Relaxed structures from a DFT study of the aqueous cleavage of the Si-N bond of Si(CH3)3-NHSiH3 (a cluster model of SiCN) by water; 3 further explicit waters

They can include metastable forms and fragments. Learned potentials proposed many of the starting structures.

The reactants' complex (3 C, 21 H, 1 N, 4 O and 2 Si atoms, singlet), relaxed in B3LYP-D4 in a continuum of water:
31
pbc="F F F"
C 1.003 1.196 0.108
Si 1.531 -0.592 0.017
C 3.211 -0.798 0.815
C 1.57 -1.205 -1.746
N 0.319 -1.565 0.861
Si -0.131 -1.43 2.533
O -1.668 0.734 -2.677
O -2.793 1.366 1.006
O -2.3 2.959 -1.175
O -2.178 -0.861 -0.444
H 0.012 1.342 -0.347
H 0.959 1.553 1.15
H 1.727 1.829 -0.433
H 3.535 -1.852 0.789
H 3.972 -0.194 0.291
H 3.191 -0.474 1.869
H 0.586 -1.094 -2.228
H 1.853 -2.27 -1.787
H 2.307 -0.636 -2.337
H 0.317 -2.536 0.535
H 0.815 -2.114 3.457
H -1.473 -2.029 2.743
H -0.168 0.007 2.891
H -1.542 3.527 -0.971
H -0.718 0.731 -2.869
H -3.723 1.334 1.274
H -2.627 0.508 0.535
H -2.489 2.47 -0.334
H -1.831 1.586 -2.203
H -1.955 -0.379 -1.275
H -1.31 -1.113 -0.05

The products' complex (3 C, 21 H, 1 N, 4 O and 2 Si atoms, singlet), relaxed in B3LYP-D4 in a continuum of water:
31
pbc="F F F"
C 0.433 -2.477 -0.173
Si -0.823 -1.103 -0.317
C -2.176 -1.309 0.952
C -1.495 -0.992 -2.05
N 0.641 0.959 2.545
Si 1.513 -0.347 3.312
O 1.975 0.978 -1.774
O -0.055 0.372 -0.047
O 0.765 3.131 -2.972
O -1.271 2.7 -1.043
H 0.866 -2.521 0.839
H -0.036 -3.453 -0.382
H 1.257 -2.334 -0.892
H -1.759 -1.312 1.972
H -2.708 -2.263 0.802
H -2.912 -0.491 0.883
H -1.989 -1.936 -2.335
H -2.233 -0.179 -2.14
H -0.685 -0.801 -2.774
H 0.214 0.582 0.9
H 2.703 -0.64 2.479
H 0.609 -1.52 3.35
H 1.964 -0.047 4.697
H 1.286 0.75 -1.101
H 2.767 1.201 -1.262
H -0.259 1.191 2.974
H -0.895 1.878 -0.659
H 1.166 1.832 2.444
H 0.512 2.865 -3.868
H -0.637 2.927 -1.757
H 1.266 2.359 -2.606
